Relaxed point defects in Ag2HgSiTe4 (I-42m)

Each is one defect in a periodic cell, named by the atoms that it adds and removes. Nearby atoms may have rearranged, and its site needn't be the most stable one. Unless it was free, the lattice is the bulk crystal's, which may come from another functional.

Zr in place of one Ag atom (Ag11Hg6Si6Te24Zr, charge +3), loosely relaxed in r2SCAN+rVV10:
48
Lattice="3.1388 -9.4163 -6.2901 3.1388 9.4163 -6.2901 9.4163 -3.1388 6.2901" pbc="T T T"
Ag 6.342 -3.174 -9.396
Zr 6.209 3.087 -9.398
Te 11.052 -1.371 -7.857
Te 7.699 -4.871 -7.76
Te 4.836 -1.51 -7.831
Te 7.68 1.437 -7.697
Te 4.858 4.84 -7.732
Si 6.323 -6.374 -6.281
Hg 9.429 -3.145 -6.272
Si 6.164 -0.092 -6.216
Te 14.018 -1.429 -4.935
Te 4.762 -4.898 -4.786
Te 11.26 -4.767 -4.78
Te 7.781 -7.685 -4.724
Te 7.631 -1.501 -4.736
Te 4.841 1.428 -4.708
Te 11.029 1.366 -4.737
Te 7.736 4.851 -4.662
Te 4.926 7.659 -4.688
Ag 6.236 -9.274 -3.172
Ag 9.533 -6.188 -3.226
Ag 12.554 2.998 -3.196
Ag 6.136 -3.169 -3.108
Ag 12.71 -3.08 -3.135
Ag 9.311 -0.072 -3.118
Ag 3.102 0.023 -3.129
Ag 6.266 3.146 -3.102
Ag 9.435 6.325 -3.049
Te 10.836 -7.997 -1.614
Te 8.008 -4.554 -1.632
Te 10.81 -1.782 -1.612
Te 1.68 1.773 -1.581
Te 10.892 4.522 -1.594
Te 4.569 -1.637 -1.511
Te 8.007 1.733 -1.545
Hg 0.295 -0.262 -0.255
Si 9.326 -9.319 -0.081
Hg 12.266 -6.09 -0.142
Si 9.375 -3.144 -0.022
Hg 6.359 0.022 0.014
Si 9.458 3.134 -0.012
Si 3.279 -3.097 0.068
Hg 12.351 -0.218 0.123
Hg 6.474 -6.04 0.16
Te 7.971 -1.734 1.533
Te 10.916 1.746 1.533
Te 10.764 -4.522 1.6
Ag 9.412 0.033 3.024

Zr in place of one Ag atom (Ag11Hg6Si6Te24Zr, charge +1, atomic moments summing to 1.2 μB), loosely relaxed in r2SCAN+rVV10:
48
Lattice="3.1388 -9.4163 -6.2901 3.1388 9.4163 -6.2901 9.4163 -3.1388 6.2901" pbc="T T T"
Zr 6.258 3.072 -9.455
Ag 6.308 -3.148 -9.395
Te 11.043 -1.369 -7.898
Te 7.729 -4.856 -7.813
Te 4.827 -1.489 -7.804
Te 4.832 4.845 -7.801
Te 7.692 1.442 -7.709
Si 6.32 -6.316 -6.311
Hg 9.434 -3.122 -6.274
Si 6.218 -0.087 -6.207
Te 13.98 -1.507 -4.94
Te 7.747 -7.696 -4.758
Te 4.833 -4.828 -4.793
Te 11.219 -4.782 -4.777
Te 11.05 1.333 -4.758
Te 7.654 -1.528 -4.708
Te 4.845 1.411 -4.721
Te 7.708 4.866 -4.701
Te 4.864 7.689 -4.719
Ag 6.197 -9.288 -3.188
Ag 9.475 -6.205 -3.238
Ag 12.5 3.022 -3.205
Ag 12.65 -3.097 -3.101
Ag 9.343 -0.082 -3.116
Ag 3.121 -0.009 -3.144
Ag 6.286 3.122 -3.126
Ag 9.41 6.316 -3.088
Ag 6.194 -3.172 -3.03
Te 10.805 -7.977 -1.594
Te 8.031 -4.569 -1.575
Te 1.708 1.758 -1.6
Te 10.875 4.549 -1.591
Te 10.837 -1.745 -1.544
Te 4.566 -1.647 -1.498
Te 8.021 1.729 -1.54
Hg 0.193 -0.14 -0.179
Si 9.346 -9.377 -0.08
Hg 12.393 -6.213 -0.042
Si 3.201 -3.109 0.042
Si 9.417 -3.147 0.006
Hg 6.361 0.018 0.027
Si 9.453 3.155 -0.003
Hg 6.401 -6.127 0.129
Hg 12.494 -0.07 0.072
Te 7.998 -1.734 1.55
Te 10.875 1.755 1.539
Te 10.791 -4.569 1.594
Ag 9.404 0.047 3.09

Zr in place of one Ag atom (Ag11Hg6Si6Te24Zr, charge -1), loosely relaxed in r2SCAN+rVV10:
48
Lattice="3.1388 -9.4163 -6.2901 3.1388 9.4163 -6.2901 9.4163 -3.1388 6.2901" pbc="T T T"
Zr 6.382 2.811 -9.567
Ag 9.212 0.181 -9.455
Ag 6.335 -3.139 -9.374
Te 4.91 4.674 -8.295
Te 11.037 -1.341 -8.005
Te 7.822 -4.823 -7.812
Te 4.842 -1.55 -7.725
Te 7.69 1.431 -7.56
Si 6.363 -6.25 -6.338
Hg 9.55 -3.036 -6.257
Si 12.452 0.011 -6.341
Hg 3.365 3.387 -6.224
Si 6.228 -0.139 -6.122
Te 13.961 -1.632 -4.898
Te 10.93 1.349 -4.859
Te 7.704 -7.711 -4.756
Te 4.901 -4.852 -4.704
Te 11.199 -4.79 -4.737
Te 7.709 -1.562 -4.657
Te 4.82 1.383 -4.723
Te 7.526 4.941 -4.72
Te 4.856 7.676 -4.75
Ag 12.335 3.026 -3.255
Ag 9.436 -6.247 -3.215
Ag 9.382 6.259 -3.15
Ag 9.425 -0.111 -3.057
Ag 3.101 -0.04 -3.144
Ag 6.294 3.045 -3.124
Ag 12.631 -3.155 -2.989
Ag 6.215 -3.12 -2.939
Te 1.757 1.824 -1.649
Te 10.809 -7.961 -1.546
Te 8.068 -4.542 -1.543
Te 4.59 -1.574 -1.454
Te 8.101 1.765 -1.529
Te 10.928 4.643 -1.545
Te 10.958 -1.665 -1.421
Si 3.07 -3.134 -0.126
Si 9.481 -3.104 0.001
Hg 0.273 0.029 -0.043
Hg 6.416 0.091 0.042
Si 9.494 3.235 0.016
Hg 12.437 -6.29 0.068
Hg 6.369 -5.93 0.28
Te 8.005 -1.74 1.548
Te 10.764 -4.598 1.612
Te 10.858 1.797 1.552
Ag 9.371 0.076 3.094

Zr in place of one Ag atom (Ag11Hg6Si6Te24Zr, atomic moments summing to 0.6 μB), relaxed in r2SCAN+rVV10:
48
Lattice="3.1388 -9.4163 -6.2901 3.1388 9.4163 -6.2901 9.4163 -3.1388 6.2901" pbc="T T T"
Zr 6.214 3.033 -9.527
Ag 6.306 -3.153 -9.369
Te 11.031 -1.369 -7.928
Te 7.757 -4.85 -7.814
Te 4.817 -1.497 -7.796
Te 4.842 4.804 -7.845
Te 7.69 1.543 -7.72
Si 6.333 -6.305 -6.313
Hg 9.461 -3.103 -6.25
Si 6.243 -0.072 -6.231
Hg 3.109 3.106 -6.176
Te 13.906 -1.564 -4.947
Te 7.736 -7.718 -4.76
Te 11.205 -4.806 -4.776
Te 11.032 1.311 -4.779
Te 4.862 -4.823 -4.737
Te 7.641 -1.554 -4.717
Te 4.835 1.388 -4.729
Te 7.659 4.855 -4.734
Te 4.808 7.712 -4.722
Ag 6.15 -9.279 -3.172
Ag 9.463 -6.236 -3.233
Ag 12.478 2.992 -3.205
Ag 12.604 -3.124 -3.06
Ag 9.327 -0.101 -3.134
Ag 3.1 -0.018 -3.143
Ag 6.277 3.098 -3.137
Ag 9.369 6.288 -3.121
Ag 6.208 -3.154 -2.967
Te 10.827 -7.961 -1.57
Te 8.057 -4.561 -1.571
Te 8.038 1.736 -1.551
Te 1.711 1.774 -1.607
Te 10.886 4.573 -1.6
Te 10.847 -1.709 -1.52
Te 4.576 -1.605 -1.489
Si 9.338 -9.38 -0.094
Hg 0.165 -0.069 -0.126
Hg 12.445 -6.238 0.036
Si 3.169 -3.076 0.027
Si 9.437 -3.135 0.013
Hg 6.394 0.044 0.046
Si 9.469 3.175 -0.014
Hg 6.431 -6.081 0.184
Te 10.863 1.768 1.545
Te 10.776 -4.586 1.602
Te 7.993 -1.748 1.557
Ag 9.389 0.048 3.093

Zr in place of one Ag atom (Ag31Hg16Si16Te64Zr, charge +2, atomic moments summing to 0.6 μB), relaxed in r2SCAN+rVV10:
128
Lattice="12.555 12.555 0 -12.555 12.555 0 0 12.555 12.5802" pbc="T T T"
Si -9.373 9.417 0.023
Si -3.19 9.431 0.035
Si 3.119 9.412 0.012
Hg 6.265 12.586 0.045
Hg -6.262 18.844 0.045
Si -3.121 21.996 0.01
Te 10.945 14.243 1.339
Te 1.633 4.586 1.403
Te 1.664 10.824 1.517
Te -7.987 14.243 1.507
Te -1.723 14.288 1.543
Te 4.519 14.253 1.546
Te -4.55 17.129 1.549
Te 1.711 17.119 1.523
Te 7.941 17.108 1.502
Te -1.691 20.562 1.526
Te -1.791 8.003 1.613
Te 4.517 7.952 1.557
Te -4.607 10.852 1.573
Te 8.051 10.912 1.553
Te 4.594 20.542 1.564
Te 1.746 23.368 1.589
Ag 6.294 9.426 3.043
Ag 3.029 6.245 3.126
Ag 3.1 12.523 3.129
Ag -3.17 12.604 3.129
Ag -6.273 15.663 3.099
Ag 0.007 15.711 3.135
Ag 6.25 15.687 3.128
Ag 3.166 18.81 3.123
Ag -3.105 18.864 3.137
Ag -2.975 25.2 3.108
Zr 0.025 28.193 3.14
Ag -0.009 9.414 3.165
Ag -9.499 12.693 3.162
Ag 9.443 18.678 3.156
Ag -0.009 21.973 3.182
Ag 6.275 21.974 3.234
Te 4.867 11.107 4.689
Te -1.435 11.163 4.716
Te 7.702 13.936 4.686
Te 1.43 13.98 4.731
Te -7.664 17.446 4.659
Te -1.414 17.41 4.735
Te 1.449 20.23 4.728
Te 7.766 20.214 4.723
Te -4.836 20.29 4.708
Te 4.794 23.734 4.714
Te 1.448 7.731 4.768
Te -4.857 14.01 4.761
Te 4.861 17.388 4.752
Te -1.435 23.669 4.772
Te 11.121 17.298 4.866
Te 1.465 26.608 4.942
Hg -3.129 9.46 6.244
Si 6.277 12.523 6.244
Si -6.266 18.876 6.235
Hg 3.109 21.99 6.247
Si -6.296 12.576 6.254
Si 0.001 12.568 6.265
Hg -3.132 15.746 6.296
Hg 3.127 15.689 6.287
Si 0.003 18.838 6.274
Si 6.285 18.837 6.256
Si -12.496 18.866 6.3
Hg -9.363 22.038 6.311
Hg -3.169 21.958 6.322
Si -0.066 25.071 6.35
Hg -9.151 15.971 6.523
Hg -3.386 28.038 6.529
Te 1.402 11.116 7.809
Te -1.441 13.976 7.801
Te 4.874 13.97 7.782
Te -4.897 17.41 7.798
Te 1.434 17.415 7.814
Te -7.718 20.242 7.801
Te 11.113 20.244 7.793
Te -1.408 20.273 7.815
Te 4.873 20.291 7.777
Te -4.867 23.678 7.825
Te 1.406 23.666 7.847
Te 7.668 23.678 7.785
Te 7.72 17.488 7.868
Te -1.447 26.506 7.915
Te 4.806 26.477 7.858
Te 1.421 29.986 7.893
Ag 3.164 12.532 9.371
Ag -3.189 12.58 9.37
Ag -6.281 15.652 9.382
Ag -0.017 15.712 9.374
Ag 6.276 15.716 9.381
Ag 3.217 18.813 9.357
Ag -3.187 18.88 9.356
Ag -6.301 21.962 9.418
Ag 6.275 21.992 9.418
Ag 12.54 21.95 9.408
Ag -9.391 18.861 9.486
Ag 0.017 21.954 9.482
Ag 3.111 25.047 9.498
Ag -3.181 25.068 9.505
Ag -0.002 28.26 9.467
Ag -3.112 31.467 9.512
Te 1.735 14.276 10.947
Te -1.741 17.14 10.951
Te 4.583 17.115 11.042
Te 1.776 20.501 10.999
Te -4.569 20.551 11.038
Te -7.984 23.402 11.039
Te 10.809 23.394 10.969
Te 1.711 26.812 11.039
Te 7.985 26.814 11.024
Te -4.576 26.854 11.033
Te 4.586 29.64 11.021
Te 7.969 20.59 11.07
Te -1.715 23.361 11.077
Te 4.586 23.371 11.079
Te -1.704 29.692 11.052
Te 1.73 33.138 11.052
Hg -12.318 24.873 12.329
Hg -0.249 19.097 12.363
Si -3.183 15.762 12.513
Hg -6.32 18.872 12.528
Hg -6.239 25.1 12.542
Si -9.383 28.2 12.528
Hg -0.034 25.146 12.576
Si -3.138 28.265 12.576
Si 3.133 28.253 12.568
Hg 0.03 31.416 12.57
